Relaxed surfaces of CsScSe2 (R-3m)

Miller indices refer to the conventional cell with roughly a = 4.0 Å, c = 25.0 Å. A slab's termination, or an adsorbate's site, needn't be the most stable one. Unless it was free, the lattice is the bulk crystal's, which may come from another functional.

A (10-14) slab (5 Cs, 5 Sc and 10 Se atoms), relaxed in r2SCAN+rVV10:
20
Lattice="4.0141 0 0 0 9.4467 0 0 0 29.077" pbc="T T F"
Cs 2.007 4.225 8.043
Se 0 7.262 8.184
Se 0 1.379 8.759
Sc 2.007 8.936 8.781
Se 2.007 8.924 11.36
Sc 0 1.371 11.506
Cs 0 5.994 11.46
Se 2.007 3.177 11.757
Se 0 1.188 14.243
Sc 2.007 3.018 14.538
Cs 2.007 7.741 14.538
Se 0 4.848 14.834
Se 2.007 2.859 17.32
Cs 0 0.041 17.617
Sc 0 4.664 17.571
Se 2.007 6.558 17.717
Se 0 4.656 20.318
Sc 2.007 6.546 20.296
Se 0 8.22 20.893
Cs 2.007 1.81 21.034

A (10-11) slab (10 Cs, 10 Sc and 20 Se atoms), relaxed in r2SCAN+rVV10:
40
Lattice="8.0282 0 0 -2.007 8.3125 0 0 0 33.5918" pbc="T T F"
Cs -0.006 0.448 7.642
Se 1.999 2.935 8.924
Se 6.03 2.956 8.913
Sc 0.006 4.201 10.145
Sc 4.008 4.185 10.135
Se 2.013 5.933 10.843
Se 6.016 5.984 10.788
Cs 2.051 0.42 11.408
Cs 5.977 0.426 11.394
Se -0.01 3.196 12.531
Se 4.024 3.204 12.531
Sc 2.006 4.897 13.373
Sc 6.022 4.915 13.372
Se 0.001 6.502 14.279
Se 4.013 6.503 14.279
Cs 0 0.934 15.078
Cs 4.014 0.936 15.09
Se 6.021 3.768 15.847
Se 2.007 3.761 15.857
Sc 0 5.368 16.796
Sc 4.014 5.368 16.796
Se 2.007 6.968 17.745
Se 6.021 6.974 17.735
Cs 2.007 1.489 18.514
Cs 6.021 1.487 18.501
Se -0.001 4.233 19.313
Se 4.015 4.233 19.313
Sc 2.006 5.821 20.22
Sc 6.022 5.838 20.219
Se 0.01 7.54 21.061
Se 4.004 7.532 21.06
Cs -0.044 2.003 22.184
Cs 4.058 1.997 22.198
Se 6.015 4.802 22.748
Se 2.012 4.751 22.804
Sc -0.006 6.535 23.447
Sc 4.02 6.55 23.457
Se 1.998 7.78 24.679
Se 6.029 7.801 24.667
Cs 2.013 1.975 25.949

A (12-38) slab (9 Cs, 9 Sc and 18 Se atoms), relaxed in r2SCAN+rVV10:
36
Lattice="9.4467 0 0 -3.4114 10.0575 0 0 0 26.5151" pbc="T T F"
Cs 6.971 7.081 7.228
Se 0.353 9.119 7.549
Se 3.829 6.433 8.625
Se 1.328 2.014 8.724
Sc 1.446 7.193 8.843
Cs 7.815 0.065 9.074
Sc 2.841 0.181 9.776
Se -0.321 5.489 9.789
Cs 5.976 3.925 10.287
Sc 1.161 3.437 10.863
Se 1.428 8.66 10.915
Se -2.289 8.789 11.089
Se 3.187 1.928 11.829
Cs 4.32 7.051 12.021
Sc -0.384 7.05 12.114
Se -0.611 2.15 12.228
Se 1.452 5.271 13.028
Sc 1.312 0.445 13.258
Cs 6.035 0.445 13.258
Se 7.208 5.676 13.487
Se -0.177 8.798 14.287
Sc -0.404 3.897 14.401
Cs 4.34 3.896 14.494
Se 5.472 9.019 14.686
Se 1.501 2.159 15.426
Se 7.231 2.287 15.601
Sc -1.949 7.51 15.652
Cs 2.683 7.023 16.228
Sc -0.217 0.709 16.739
Se -0.466 5.458 16.726
Cs 4.256 0.825 17.441
Sc 7.214 3.755 17.672
Se -2.115 8.934 17.791
Se 4.83 4.514 17.89
Se 8.306 1.829 18.967
Cs 1.688 3.866 19.287

A (0001) slab (4 Cs, 4 Sc and 8 Se atoms), relaxed in r2SCAN+rVV10:
16
Lattice="4.0141 0 0 0 6.9526 0 0 0 32.8427" pbc="T T F"
Cs 0 6.928 8.539
Se 0 2.344 10.821
Se 2.007 5.764 10.856
Sc 2.007 1.182 12.296
Sc 0 4.609 12.32
Se 2.007 3.474 13.785
Se 0 6.952 13.762
Cs 0 2.303 16.433
Cs 2.007 5.809 16.409
Se 2.007 1.16 19.081
Se 0 4.637 19.058
Sc 2.007 3.502 20.523
Sc 0 6.929 20.547
Se 0 2.347 21.987
Se 2.007 5.767 22.022
Cs 2.007 1.183 24.304

A (10-17) slab (12 Cs, 12 Sc and 24 Se atoms), relaxed in r2SCAN+rVV10:
48
Lattice="8.0282 0 0 -2.007 11.5564 0 0 0 31.2366" pbc="T T F"
Cs 6.023 11.032 7.999
Se 0.021 8.746 9.261
Se 3.993 8.748 9.262
Se -0.002 5.169 9.614
Se 4.017 5.187 9.622
Sc 2.005 6.961 9.763
Sc 6.023 6.967 9.78
Cs 2.044 2.385 10.473
Cs 5.983 2.38 10.464
Se 6.022 11.324 11.621
Se 2.006 11.314 11.675
Sc 0.011 9.505 11.892
Sc 4.003 9.504 11.889
Se 2.006 7.627 12.253
Se 6.022 7.637 12.263
Cs -0.001 4.834 13.146
Cs 4.015 4.843 13.156
Se 2.008 2.179 14.16
Se 6.021 2.179 14.151
Sc -0.002 0.343 14.367
Sc 4.016 0.332 14.364
Se -0.009 10.045 14.569
Se 4.023 10.044 14.568
Cs 2.004 7.325 15.615
Cs 6.024 7.315 15.621
Se 0.009 4.595 16.667
Se 4.005 4.596 16.668
Sc 2.009 2.74 16.869
Sc 6.019 2.752 16.873
Se -0.001 0.904 17.076
Se 4.015 0.905 17.085
Cs 0.001 9.806 18.091
Cs 4.013 9.797 18.081
Se 2.006 7.003 18.973
Se 6.022 7.013 18.983
Sc -0.011 5.136 19.345
Sc 4.025 5.136 19.348
Se 2.007 3.317 19.615
Se 6.022 3.326 19.562
Cs -0.037 0.699 20.764
Cs 4.052 0.704 20.773
Sc 2.005 7.673 21.457
Sc 6.023 7.679 21.473
Se 0.002 9.471 21.622
Se 4.012 9.453 21.615
Se -0.021 5.894 21.975
Se 4.035 5.892 21.974
Cs 2.006 3.608 23.238

A (11-23) slab (14 Cs, 14 Sc and 28 Se atoms), relaxed in r2SCAN+rVV10:
56
Lattice="8.5514 0 0 1.8842 13.777 0 0 0 30.0294" pbc="T T F"
Cs 2.542 0.051 7.084
Se 3.525 3.882 8.668
Se 4.247 10.904 8.758
Se 7.201 13.286 9.271
Se 6.243 6.426 9.372
Cs 9.387 10.298 9.431
Cs 8.666 3.708 9.559
Sc 5.064 8.654 9.68
Sc 4.294 1.793 9.818
Se 2.136 0.843 10.817
Sc 4.32 5.269 10.95
Se 3.035 7.706 10.861
Sc 5.202 12.143 11.023
Se 6.389 9.743 11.591
Se 5.538 2.894 11.708
Cs 7.58 0.016 11.918
Cs 8.478 6.943 11.987
Se 2.259 4.353 12.648
Se 3.186 11.242 12.674
Sc 4.232 8.767 13.15
Sc 3.295 1.905 13.181
Se 5.323 6.277 13.369
Se 6.281 13.175 13.37
Cs 7.726 3.684 14.122
Cs 8.62 10.553 14.074
Se 1.273 0.976 14.663
Se 2.209 7.861 14.656
Sc 3.334 5.392 15.015
Sc 4.276 12.28 15.015
Se 4.458 2.922 15.373
Se 5.394 9.807 15.366
Cs 7.492 7.1 15.907
Cs 6.599 0.23 15.955
Se 1.345 4.507 16.661
Se 2.27 11.385 16.66
Sc 3.372 8.879 16.848
Sc 2.435 2.017 16.88
Se 4.408 6.43 17.382
Se 5.366 13.318 17.355
Cs 6.74 3.841 18.043
Cs 7.638 10.768 18.111
Se 1.129 7.89 18.321
Se 0.279 1.041 18.438
Sc 3.349 12.418 19.006
Sc 2.348 5.515 19.08
Se 3.633 3.078 19.169
Se 4.531 9.941 19.213
Sc 2.374 8.991 20.211
Sc 1.603 2.13 20.349
Cs 6.552 7.076 20.471
Cs 5.831 0.486 20.598
Se 8.976 4.357 20.657
Se 9.902 11.275 20.758
Se 4.304 13.657 21.272
Se 3.142 6.901 21.361
Cs 4.125 10.732 22.946

A (1 0 -1 10) slab (7 Cs, 7 Sc and 14 Se atoms), relaxed in r2SCAN+rVV10:
28
Lattice="4.0141 0 0 0 14.2137 0 0 0 29.5075" pbc="T T F"
Cs 0 6.43 7.489
Se 0 3.2 8.269
Sc 2.007 1.508 9.04
Se 0 13.931 9.176
Se 2.007 6.119 10.201
Cs 2.007 11.197 10.475
Sc 0 4.335 10.798
Se 2.007 2.555 11.402
Se 0 8.912 12.209
Cs 0 14.135 12.719
Sc 2.007 7.176 12.769
Se 0 5.355 13.288
Se 2.007 11.712 14.184
Cs 2.007 2.834 14.754
Sc 0 9.941 14.754
Se 2.007 8.169 15.323
Se 0 0.313 16.219
Sc 2.007 12.705 16.739
Cs 0 5.747 16.788
Se 0 10.97 17.299
Se 2.007 3.113 18.105
Sc 0 1.333 18.71
Cs 2.007 8.685 19.032
Se 2.007 13.763 19.307
Se 0 5.95 20.331
Sc 2.007 4.16 20.467
Se 0 2.468 21.239
Cs 0 13.452 22.019

A (21-34) slab (8 Cs, 8 Sc and 16 Se atoms), relaxed in r2SCAN+rVV10:
32
Lattice="8.5514 0 0 1.8842 10.4518 0 0 0 25.6223" pbc="T T F"
Cs 9.374 9.746 7.763
Se 3.362 6.947 8.073
Se 5.25 2.325 8.351
Sc 4.448 4.714 8.83
Cs 8.6 3.199 9.087
Se 2.129 0.225 9.415
Sc 4.946 8.267 9.81
Se 6.403 5.9 9.902
Sc 4.197 1.5 10.735
Cs 9.551 6.865 10.715
Se 7.196 9.476 10.819
Se 3.111 4.047 10.915
Cs 8.557 0.078 12.105
Se 4.045 7.685 12.176
Se 6.276 2.705 12.284
Sc 5.248 5.146 12.319
Se 3.217 0.979 13.338
Sc 6.13 8.99 13.303
Se 7.333 6.451 13.446
Cs 0.937 3.606 13.517
Se 8.267 10.089 14.708
Se 4.182 4.66 14.804
Sc 5.296 2.184 14.887
Cs 1.827 7.271 14.908
Se 4.975 8.236 15.72
Sc 6.432 5.869 15.813
Se 7.365 3.46 16.207
Cs 0.893 0.485 16.535
Sc 6.93 9.423 16.792
Se 4.243 1.359 17.271
Se 8.016 7.189 17.55
Cs 2.004 4.39 17.86

A (12-38) slab (9 Cs, 9 Sc and 18 Se atoms), relaxed in r2SCAN+rVV10:
36
Lattice="9.4467 0 0 -3.4114 10.0575 0 0 0 28.0061" pbc="T T F"
Se -1.592 5.792 8.29
Cs 4.839 3.963 8.468
Se 5.676 8.982 9.387
Sc -0.487 3.973 9.715
Se 1.516 2.388 9.955
Cs 2.732 7.382 10.013
Sc -2.301 7.159 10.478
Se 7.171 2.429 10.66
Sc 9.158 0.598 11.374
Cs 4.314 0.717 11.371
Se -0.278 5.631 11.63
Se 5.401 5.783 11.839
Se -1.919 8.93 12.522
Cs 2.615 4.073 12.828
Se 3.844 9.28 12.912
Sc 7.299 4.077 12.974
Se -0.236 2.33 13.75
Cs 0.918 7.521 14.003
Sc 5.642 7.521 14.003
Se 5.484 2.654 14.256
Sc 7.396 0.907 15.033
Se 7.439 5.762 15.094
Cs 2.633 0.911 15.178
Se 3.756 6.112 15.484
Se 5.883 9.258 16.167
Se 2.114 9.411 16.376
Cs 0.934 4.267 16.635
Sc 5.537 4.386 16.632
Se 7.523 2.555 17.346
Sc 4.138 7.882 17.528
Cs -0.895 7.659 17.993
Se 3.732 2.597 18.051
Sc 5.735 1.011 18.291
Se 5.607 6.06 18.619
Cs 0.409 1.021 19.538
Se 3.429 9.25 19.717
